Relaxed surfaces of Y2Mn2O7 (Fd-3m)

Miller indices refer to the conventional cell with roughly a = 9.9 Å. A slab's termination, or an adsorbate's site, needn't be the most stable one. Unless it was free, the lattice is the bulk crystal's, which may come from another functional.

A (110) slab with H added as an adsorbate (1 H, 12 Mn, 42 O and 12 Y atoms, net moment 35 μB), relaxed in r2SCAN with the first 16 atoms held:
67
Lattice="6.9993 0 0 0 9.8984 0 0 0 25.7989" pbc="T T F"
Y 1.744 3.016 6.466
O 0.334 6.135 6.688
O 3.158 6.146 6.694
O 3.714 3.66 6.785
O 6.772 3.654 6.791
Mn 1.742 6.9 7.087
O 1.747 1.319 7.832
O 5.246 8.711 8.035
Mn 3.579 4.83 8.095
Mn 6.911 4.828 8.096
O 1.748 8.346 8.077
O 1.745 4.23 8.248
O 5.245 5.545 8.233
O 5.245 1.558 8.263
Y 3.583 0.087 8.396
Y 6.907 0.089 8.395
O 0.353 6.243 9.525
O 3.138 6.238 9.53
O 3.831 3.683 9.568
O 6.661 3.683 9.571
Y 5.245 7.29 9.653
Y 1.746 2.527 9.858
Mn 5.246 2.465 9.889
Mn 1.747 7.43 9.972
O 0.328 8.69 10.245
O 3.17 8.688 10.245
O 3.77 1.282 10.286
O 6.719 1.28 10.285
O 1.746 3.707 11.649
O 5.246 6.26 11.603
Mn 0.004 0.017 11.66
Mn 3.49 0.017 11.66
O 1.747 0.754 11.65
O 5.244 3.289 11.659
Y 3.529 4.963 11.659
Y 6.962 4.962 11.66
O 1.744 6.664 11.65
O 5.246 9.218 11.703
O 3.761 1.296 13.041
O 6.728 1.295 13.042
O 0.334 8.7 13.073
O 3.163 8.698 13.073
Y 1.746 2.503 13.421
Mn 5.245 2.489 13.445
Mn 1.746 7.427 13.383
Y 5.247 7.457 13.436
O 3.852 3.733 13.746
O 6.641 3.733 13.742
O 0.304 6.239 13.709
O 3.187 6.237 13.707
Y 3.578 0.085 14.929
Y 6.912 0.088 14.931
O 1.746 4.221 15.001
O 5.244 1.563 15.065
Mn 0.012 4.908 15.204
Mn 3.48 4.912 15.206
O 5.246 5.69 15.225
O 1.745 8.381 15.193
O 5.247 8.683 15.235
O 1.747 1.343 15.463
H 5.25 6.232 16.032
Mn 1.742 7.069 16.333
O 3.675 3.749 16.522
O 6.812 3.737 16.512
O 0.342 6.207 16.583
O 3.15 6.222 16.575
Y 1.745 3.028 16.838

A (110) slab with H added as an adsorbate (1 H, 12 Mn, 42 O and 12 Y atoms, net moment 37 μB), relaxed in r2SCAN with the first 16 atoms held:
67
Lattice="6.9993 0 0 0 9.8984 0 0 0 25.7989" pbc="T T F"
Y 1.744 3.016 6.466
O 0.334 6.135 6.688
O 3.158 6.146 6.694
O 3.714 3.66 6.785
O 6.772 3.654 6.791
Mn 1.742 6.9 7.087
O 1.747 1.319 7.832
O 5.246 8.711 8.035
Mn 3.579 4.83 8.095
Mn 6.911 4.828 8.096
O 1.748 8.346 8.077
O 1.745 4.23 8.248
O 5.245 5.545 8.233
O 5.245 1.558 8.263
Y 3.583 0.087 8.396
Y 6.907 0.089 8.395
O 3.157 6.247 9.493
O 0.334 6.252 9.486
O 3.836 3.677 9.57
O 6.656 3.679 9.574
Y 5.245 7.308 9.669
Mn 5.245 2.449 9.876
Y 1.747 2.523 9.868
Mn 1.746 7.415 9.939
O 3.773 1.272 10.304
O 6.718 1.271 10.3
O 0.327 8.692 10.271
O 3.171 8.69 10.274
O 1.741 6.596 11.549
O 1.747 3.725 11.632
Y 3.504 5.025 11.625
Y 6.985 5.022 11.622
O 5.247 6.296 11.64
Mn 3.501 0.018 11.705
Mn 6.996 0.018 11.702
O 1.749 0.773 11.71
O 5.239 3.284 11.651
O 5.247 9.217 11.732
O 3.817 1.305 13.095
O 6.678 1.305 13.086
O 0.357 8.751 13.182
O 3.144 8.755 13.194
Mn 5.247 2.556 13.347
Mn 1.75 7.427 13.339
Y 1.746 2.557 13.429
Y 5.243 7.411 13.573
O 3.836 3.745 13.697
O 6.657 3.751 13.683
O 0.31 6.262 13.739
O 3.181 6.253 13.723
Y 3.528 0.112 15.005
Y 6.978 0.1 14.989
O 1.741 4.321 15.006
Mn 3.573 4.935 15.149
Mn 6.911 4.933 15.141
O 5.243 5.643 15.052
O 5.266 1.735 15.22
O 5.251 8.822 15.278
O 1.749 1.483 15.448
H 5.348 2.5 15.841
O 1.748 8.735 15.864
O 6.724 3.701 16.439
Mn 1.742 7.08 16.406
O 3.735 3.736 16.468
O 0.355 6.192 16.587
O 3.148 6.224 16.567
Y 1.738 3.163 16.804

A (110) slab with H added as an adsorbate (1 H, 12 Mn, 42 O and 12 Y atoms, net moment 37 μB), relaxed in r2SCAN with the first 16 atoms held:
67
Lattice="6.9993 0 0 0 9.8984 0 0 0 25.7989" pbc="T T F"
Y 1.744 3.016 6.466
O 0.334 6.135 6.688
O 3.158 6.146 6.694
O 3.714 3.66 6.785
O 6.772 3.654 6.791
Mn 1.742 6.9 7.087
O 1.747 1.319 7.832
O 5.246 8.711 8.035
Mn 3.579 4.83 8.095
Mn 6.911 4.828 8.096
O 1.748 8.346 8.077
O 1.745 4.23 8.248
O 5.245 5.545 8.233
O 5.245 1.558 8.263
Y 3.583 0.087 8.396
Y 6.907 0.089 8.395
O 0.335 6.248 9.491
O 3.158 6.243 9.495
O 3.83 3.677 9.57
O 6.661 3.678 9.574
Y 5.249 7.306 9.664
Y 1.743 2.518 9.862
Mn 5.246 2.456 9.896
Mn 1.748 7.411 9.947
O 3.771 1.27 10.301
O 6.716 1.268 10.3
O 0.322 8.686 10.277
O 3.174 8.685 10.273
O 1.747 3.721 11.633
Y 3.527 4.989 11.585
Y 6.97 4.995 11.616
O 5.246 6.294 11.637
O 1.748 6.591 11.555
Mn 3.492 0.019 11.7
Mn 6.996 0.022 11.7
O 1.743 0.767 11.69
O 5.247 3.291 11.658
O 5.244 9.226 11.755
O 3.771 1.325 13.062
O 6.711 1.325 13.065
O 3.135 8.749 13.189
O 0.348 8.76 13.198
Mn 1.733 7.444 13.337
Y 1.747 2.542 13.412
Mn 5.246 2.506 13.432
Y 5.263 7.454 13.544
O 6.665 3.744 13.731
O 3.83 3.754 13.721
O 3.186 6.247 13.72
O 0.314 6.253 13.732
Y 3.561 0.154 14.999
Y 6.906 0.171 15.008
O 1.762 4.343 15.048
O 5.229 1.656 15.103
Mn 3.568 5.017 15.071
Mn 6.917 4.957 15.135
O 5.245 5.668 15.052
O 5.239 8.784 15.283
O 1.74 1.526 15.47
O 1.731 8.791 15.926
Mn 1.731 7.148 16.444
O 3.833 3.757 16.545
O 6.706 3.765 16.505
O 3.133 6.258 16.522
H 4.8 3.582 16.589
O 0.347 6.246 16.57
Y 1.694 3.186 16.794

A (110) slab (12 Mn, 42 O and 12 Y atoms, net moment 36 μB), relaxed in r2SCAN with the first 16 atoms held:
66
Lattice="6.9993 0 0 0 9.8984 0 0 0 25.7989" pbc="T T F"
Y 1.744 3.016 6.466
O 0.334 6.135 6.688
O 3.158 6.146 6.694
O 3.714 3.66 6.785
O 6.772 3.654 6.791
Mn 1.742 6.9 7.087
O 1.747 1.319 7.832
O 5.246 8.711 8.035
Mn 3.579 4.83 8.095
Mn 6.911 4.828 8.096
O 1.748 8.346 8.077
O 1.745 4.23 8.248
O 5.245 5.545 8.233
O 5.245 1.558 8.263
Y 3.583 0.087 8.396
Y 6.907 0.089 8.395
O 0.351 6.24 9.534
O 3.14 6.235 9.539
O 3.831 3.684 9.569
O 6.662 3.685 9.572
Y 5.245 7.31 9.687
Y 1.746 2.52 9.863
Mn 5.246 2.464 9.882
Mn 1.747 7.433 9.959
O 0.332 8.685 10.233
O 3.166 8.682 10.233
O 3.767 1.283 10.28
O 6.722 1.281 10.279
Mn 3.499 0.007 11.648
Mn 6.996 0.007 11.648
O 1.747 0.744 11.648
O 5.244 3.292 11.648
O 1.746 3.713 11.648
Y 3.534 4.959 11.648
Y 6.958 4.96 11.648
O 5.246 6.268 11.648
O 1.744 6.663 11.648
O 5.246 9.219 11.648
O 3.767 1.283 13.016
O 6.722 1.281 13.018
O 0.333 8.685 13.064
O 3.165 8.682 13.064
Mn 1.747 7.433 13.337
Y 1.746 2.518 13.431
Mn 5.246 2.463 13.414
Y 5.246 7.31 13.608
O 3.83 3.684 13.727
O 6.662 3.685 13.723
O 0.35 6.24 13.761
O 3.14 6.235 13.757
Y 3.583 0.086 14.899
Y 6.908 0.088 14.9
O 5.245 1.558 15.033
O 1.745 4.231 15.047
O 5.245 5.543 15.062
Mn 3.578 4.83 15.199
Mn 6.911 4.827 15.198
O 1.748 8.347 15.221
O 5.246 8.71 15.262
O 1.747 1.319 15.464
Mn 1.742 6.904 16.216
O 3.715 3.661 16.508
O 6.771 3.653 16.502
O 0.335 6.137 16.612
O 3.158 6.149 16.605
Y 1.745 3.018 16.828
